Relaxed surfaces of Pt5Co3Ni (C2)

Miller indices refer to the conventional cell with roughly a = 4.7 Å, b = 8.1 Å, c = 6.5 Å, beta = 90.3°. A slab's termination, or an adsorbate's site, needn't be the most stable one. Unless it was free, the lattice is the bulk crystal's, which may come from another functional.

A (001) slab (6 Co, 2 Ni and 10 Pt atoms, net moment 17.3 μB), relaxed in r2SCAN:
18
Lattice="4.6399 0 0 2.2987 4.0305 0 0 0 25.0625" pbc="T T F"
Pt 1.56 0.022 7.141
Pt 6.132 2.685 7.116
Co 3.804 1.423 7.239
Pt 4.592 0.06 9.269
Co 2.323 1.453 9.254
Ni 4.548 2.743 9.268
Pt 3.014 0.127 11.413
Pt 5.341 1.477 11.389
Co 3.038 2.76 11.415
Co 3.798 1.451 13.647
Pt 6.139 2.735 13.649
Pt 1.526 0.057 13.673
Pt 4.564 0.109 15.793
Co 2.309 1.478 15.808
Ni 4.531 2.771 15.795
Co 3.016 2.779 17.824
Pt 2.967 0.145 17.947
Pt 5.327 1.524 17.922

A (13-1) slab (15 Co, 5 Ni and 25 Pt atoms, net moment 44.8 μB), relaxed in r2SCAN with the first 9 atoms held:
45
Lattice="7.9857 0 0 -3.9654 6.987 0 0 0 23.0659" pbc="T T F"
Pt 6.623 0.828 11.501
Pt 1.417 0.869 11.53
Pt -0.033 3.155 11.516
Pt 2.768 3.185 11.537
Ni 5.36 3.196 11.49
Pt -1.285 5.504 11.52
Co 1.359 5.516 11.53
Co 4.056 5.49 11.512
Co 4.02 0.806 11.576
Pt 0.041 1.603 7.117
Pt 5.279 1.564 7.097
Pt -1.37 3.88 7.103
Pt 1.447 3.917 7.112
Ni 4.046 3.955 7.204
Pt -2.57 6.226 7.185
Co 0.037 6.226 7.231
Co 2.712 6.263 7.229
Co 2.662 1.569 7.332
Pt 5.264 0.034 9.336
Ni 2.672 0.082 9.337
Co -1.304 2.384 9.288
Co 1.344 2.376 9.302
Pt -0.034 4.672 9.311
Pt 2.745 4.719 9.331
Pt 0.085 0.071 9.357
Pt 4.031 2.376 9.358
Co -2.625 4.678 9.353
Co 0.038 1.641 13.745
Pt 5.382 1.639 13.706
Pt 1.325 3.932 13.678
Pt 4.123 3.983 13.697
Pt -2.515 6.324 13.742
Ni 0.065 6.313 13.676
Pt 2.675 6.28 13.695
Co 2.743 1.617 13.766
Co -1.273 3.923 13.756
Ni -1.228 2.452 15.801
Co 2.711 4.737 15.776
Co -2.565 4.758 15.816
Pt -0.057 0.11 15.916
Co 5.342 0.084 15.854
Pt 1.364 2.404 15.918
Pt 4.124 2.465 15.945
Pt 0.042 4.752 15.89
Pt 2.764 0.119 15.972

A (201) slab (15 Co, 5 Ni and 25 Pt atoms, net moment 44.5 μB), relaxed in r2SCAN:
45
Lattice="8.0242 0 0 -4.0121 6.9602 0 0 0 23.1054" pbc="T T F"
Pt -1.365 5.475 7.116
Pt 1.337 5.463 7.085
Pt 4.019 0.816 7.222
Pt 2.657 3.102 7.191
Pt 5.374 3.102 7.168
Co 1.325 0.861 7.332
Ni 6.679 0.867 7.285
Co -0.008 3.16 7.272
Co 3.998 5.423 7.253
Co 5.303 1.642 9.337
Co 4.022 3.895 9.348
Co 0.005 6.243 9.319
Pt -2.658 6.254 9.332
Pt 2.668 6.256 9.293
Pt -0.007 1.604 9.402
Ni 2.715 1.616 9.368
Pt -1.366 3.894 9.441
Pt 1.351 3.912 9.415
Pt 2.683 0.12 11.496
Pt 5.368 0.108 11.465
Co 0.009 4.716 11.543
Co 0.009 0.105 11.562
Ni -1.294 2.411 11.553
Co 1.327 2.411 11.553
Pt 4.025 2.411 11.553
Pt -2.656 4.713 11.64
Pt 2.683 4.701 11.61
Pt 1.351 0.909 13.69
Pt 6.658 0.928 13.664
Pt -0.007 3.217 13.704
Ni 2.715 3.205 13.738
Co 4.022 0.926 13.757
Co 5.303 3.18 13.768
Pt -1.344 5.526 13.813
Pt 1.354 5.528 13.773
Co 4.017 5.538 13.787
Co -0.008 1.662 15.834
Ni -1.345 3.954 15.82
Co 1.325 3.96 15.773
Pt 2.657 1.719 15.915
Pt 5.374 1.72 15.937
Pt 4.019 4.006 15.884
Co -0.014 6.359 15.853
Pt -2.675 6.318 16.02
Pt 2.647 6.307 15.989
